Relaxed surfaces of SnSi17Ta36C18 (P-6m2)

Miller indices refer to the conventional cell with roughly a = 9.6 Å, c = 12.2 Å. A slab's termination, or an adsorbate's site, needn't be the most stable one. Unless it was free, the lattice is the bulk crystal's, which may come from another functional.

A (10-10) slab (36 C, 34 Si, 2 Sn and 72 Ta atoms), relaxed in PBEsol with the first 78 atoms held:
144
Lattice="9.561 0 0 0 12.3882 0 0 0 32.3904" pbc="T T F"
C 4.781 3.138 12.026
C 4.781 9.25 12.026
C 1.591 3.085 12.051
C 7.97 3.085 12.051
C 1.591 9.303 12.051
C 7.97 9.303 12.051
Si 0 0 12.97
Si 3.228 0 12.954
Si 6.333 0 12.954
Ta 0 4.259 12.97
Ta 3.171 4.307 12.966
Ta 6.39 4.307 12.966
Ta 0 8.129 12.97
Ta 3.171 8.081 12.966
Ta 6.39 8.081 12.966
Ta 4.781 1.995 13.839
Ta 4.781 10.393 13.839
Ta 1.606 1.891 13.898
Ta 7.955 1.891 13.898
Si 1.565 6.194 13.873
Si 4.781 6.194 13.869
Si 7.996 6.194 13.873
Ta 1.606 10.497 13.898
Ta 7.955 10.497 13.898
C 0 3.085 14.807
C 3.181 3.128 14.807
C 6.38 3.128 14.807
C 0 9.303 14.807
C 3.181 9.26 14.807
C 6.38 9.26 14.807
Sn 4.781 0 15.73
Ta 1.582 4.307 15.718
Ta 4.781 4.324 15.73
Ta 7.979 4.307 15.718
Ta 1.582 8.081 15.718
Ta 4.781 8.065 15.73
Ta 7.979 8.081 15.718
Si 1.6 0 15.774
Si 7.961 0 15.774
Si 0 6.194 16.637
Ta 0 1.919 16.656
Ta 3.143 1.995 16.676
Ta 6.418 1.995 16.676
Si 3.169 6.194 16.66
Si 6.392 6.194 16.66
Ta 3.143 10.393 16.676
Ta 6.418 10.393 16.676
Ta 0 10.469 16.656
C 1.573 3.138 17.582
C 4.781 3.128 17.577
C 7.988 3.138 17.582
C 1.573 9.25 17.582
C 4.781 9.26 17.577
C 7.988 9.25 17.582
Si 0 0 18.49
Si 3.152 0 18.463
Si 6.409 0 18.463
Ta 0 4.317 18.49
Ta 3.191 4.307 18.506
Ta 6.37 4.307 18.506
Ta 0 8.071 18.49
Ta 3.191 8.081 18.506
Ta 6.37 8.081 18.506
Ta 1.588 1.919 19.407
Ta 4.781 1.891 19.395
Ta 7.973 1.919 19.407
Si 1.605 6.194 19.417
Si 4.781 6.194 19.443
Si 7.956 6.194 19.417
Ta 1.588 10.469 19.407
Ta 4.781 10.497 19.395
Ta 7.973 10.469 19.407
C 0 3.138 20.306
C 3.19 3.085 20.332
C 6.371 3.085 20.332
C 0 9.25 20.306
C 3.19 9.303 20.332
C 6.371 9.303 20.332
Sn 0 0 6.989
Si 3.149 0 7.592
Si 6.412 0 7.592
Ta 4.781 1.827 8.544
Ta 1.599 1.878 8.521
Ta 7.962 1.878 8.521
Ta 1.599 10.51 8.521
Ta 7.962 10.51 8.521
Ta 4.781 10.561 8.544
C 0 3.119 9.238
C 3.181 3.132 9.213
C 6.38 3.132 9.213
C 0 9.269 9.238
C 3.181 9.256 9.213
C 6.38 9.256 9.213
Si 1.62 0 10.21
Si 7.941 0 10.21
Ta 1.586 4.208 10.245
Ta 4.781 4.214 10.22
Ta 7.975 4.208 10.245
Ta 1.586 8.18 10.245
Ta 4.781 8.174 10.22
Ta 7.975 8.18 10.245
Si 4.781 0 10.265
Si 0 6.194 11.011
Si 3.181 6.194 10.983
Si 6.38 6.194 10.983
Ta 0 1.846 11.147
Ta 0 10.542 11.147
Ta 3.193 1.883 11.161
Ta 6.368 1.883 11.161
Ta 3.193 10.505 11.161
Ta 6.368 10.505 11.161
Ta 1.6 4.328 21.222
Ta 4.781 4.304 21.226
Ta 7.961 4.328 21.222
Ta 1.6 8.06 21.222
Ta 4.781 8.084 21.226
Ta 7.961 8.06 21.222
Si 1.572 0 21.369
Si 4.781 0 21.372
Si 7.989 0 21.369
Ta 0 2.003 22.12
Ta 3.181 1.972 22.136
Ta 6.38 1.972 22.136
Si 0 6.194 22.128
Si 3.199 6.194 22.141
Si 6.362 6.194 22.141
Ta 0 10.385 22.12
Ta 3.181 10.416 22.136
Ta 6.38 10.416 22.136
C 4.781 3.046 23.155
C 1.592 3.065 23.151
C 7.969 3.065 23.151
C 1.592 9.323 23.151
C 4.781 9.342 23.155
C 7.969 9.323 23.151
Ta 3.191 4.331 23.843
Ta 6.37 4.331 23.843
Ta 0 4.35 23.843
Ta 0 8.038 23.843
Ta 3.191 8.057 23.843
Ta 6.37 8.057 23.843
Si 1.609 6.194 24.801
Si 4.781 6.194 24.8
Si 7.952 6.194 24.801

A (10-11) slab (36 C, 34 Si, 2 Sn and 72 Ta atoms), relaxed in PBEsol with the first 51 atoms held:
144
Lattice="9.561 0 0 4.7805 14.9006 0 0 0 28.6445" pbc="T T F"
C 7.97 10.308 12.019
C 11.152 10.308 12.019
C 4.781 10.365 12.028
Ta 7.955 8.289 12.891
Ta 11.167 8.289 12.891
Ta 4.781 8.408 12.9
Ta 3.143 3.514 13.041
Ta 6.418 3.514 13.041
Si 6.386 13.401 12.986
Si 9.561 13.386 13.008
Si 12.736 13.401 12.986
Ta 9.561 3.588 13.067
C 1.573 2.06 13.159
C 4.781 2.071 13.16
C 7.988 2.06 13.159
Ta 3.191 0.575 13.278
Ta 6.37 0.575 13.278
Ta 9.561 0.575 13.259
Sn 4.781 5.698 13.363
Si 7.961 5.674 13.4
Si 11.161 5.674 13.4
Ta 9.561 10.773 13.435
Ta 6.39 10.815 13.458
Ta 12.732 10.815 13.458
C 3.181 8.812 14.334
C 6.38 8.812 14.334
C 9.561 8.776 14.31
Ta 9.561 6.78 15.2
Ta 3.143 6.832 15.258
Ta 6.418 6.832 15.258
Si 4.781 11.882 15.258
Si 7.996 11.88 15.262
Si 11.126 11.88 15.262
C 9.561 0.547 15.424
Ta 1.588 2.059 15.354
Ta 4.781 2.09 15.36
Ta 7.973 2.059 15.354
C 3.19 0.576 15.474
C 6.371 0.576 15.474
Si 3.152 4.18 15.635
Si 6.409 4.18 15.635
Ta 6.39 13.953 15.556
Ta 9.561 13.991 15.586
Ta 12.732 13.953 15.556
Si 9.561 4.165 15.658
Ta 7.979 9.286 15.747
Ta 11.143 9.286 15.747
Ta 4.781 9.293 15.766
C 4.781 7.273 16.637
C 7.988 7.278 16.647
C 11.134 7.278 16.647
C 7.924 13.337 7.651
C 11.198 13.337 7.651
Si 1.392 1.614 8.244
Si 8.169 1.614 8.244
Si 4.781 1.666 8.199
Si 4.781 8.872 8.421
Si 7.899 8.862 8.39
Si 11.223 8.862 8.39
Ta 7.946 11.462 8.403
Ta 11.176 11.462 8.403
C 4.781 5.181 8.467
Ta 4.781 11.436 8.476
C 7.975 5.237 8.557
C 11.147 5.237 8.557
Ta 3.157 3.723 8.727
Ta 6.404 3.723 8.727
Ta 3.201 6.653 8.687
Ta 6.36 6.653 8.687
Ta 9.561 6.701 8.719
Ta 9.561 3.778 8.777
Ta 9.561 13.959 8.759
Ta 6.417 13.918 8.865
Ta 12.705 13.918 8.865
C 9.561 11.837 9.714
C 6.382 11.866 9.766
C 12.74 11.866 9.766
Ta 3.188 9.823 10.602
Ta 6.373 9.823 10.602
Ta 9.561 9.793 10.587
Si 3.181 0.025 10.659
Si 6.38 0.025 10.659
Si 9.561 0.038 10.665
Ta 4.781 5.062 10.726
C 3.176 3.585 10.857
C 6.385 3.585 10.857
C 9.561 3.629 10.899
Ta 7.95 5.139 10.866
Ta 11.172 5.139 10.866
Ta 1.577 2.098 10.966
Ta 4.781 2.075 10.959
Ta 7.984 2.098 10.966
Si 9.561 7.244 11.116
Si 3.238 7.262 11.086
Si 6.323 7.262 11.086
Ta 7.977 12.326 11.174
Ta 11.145 12.326 11.174
Ta 4.781 12.353 11.183
Ta 4.781 5.239 17.448
Ta 7.962 5.254 17.464
Ta 11.16 5.254 17.464
Si 6.391 10.318 17.539
Si 9.561 10.34 17.524
Si 12.731 10.318 17.539
Ta 9.561 0.52 17.607
Ta 3.167 0.574 17.664
Ta 6.394 0.574 17.664
C 6.379 13.93 17.737
C 12.743 13.93 17.737
Ta 4.781 12.407 17.78
Ta 7.975 12.435 17.78
Ta 11.147 12.435 17.78
C 9.561 13.965 17.756
Si 1.519 2.627 17.982
Si 4.781 2.639 17.974
Si 8.042 2.627 17.982
Ta 3.192 7.771 18.072
Ta 6.369 7.771 18.072
Ta 9.561 7.796 18.06
C 9.561 5.806 18.848
C 3.197 5.714 18.897
C 6.364 5.714 18.897
Ta 9.561 3.843 19.683
Ta 3.207 3.612 19.755
Ta 6.354 3.612 19.755
Ta 6.371 10.862 19.944
Ta 9.561 10.874 19.927
Ta 12.751 10.862 19.944
Ta 6.392 13.769 19.865
Ta 9.561 13.805 19.875
Ta 12.73 13.769 19.865
C 4.781 12.312 20.087
C 7.968 12.319 20.087
C 11.154 12.319 20.087
Ta 4.781 6.062 20.236
Ta 7.981 6.113 20.215
Ta 11.141 6.113 20.215
Si 7.978 8.683 20.221
Si 11.144 8.683 20.221
Si 4.781 8.664 20.297
Si 3.166 0.994 20.391
Si 6.395 0.994 20.391
Sn 9.561 1.182 20.638
C 4.781 4.156 20.932
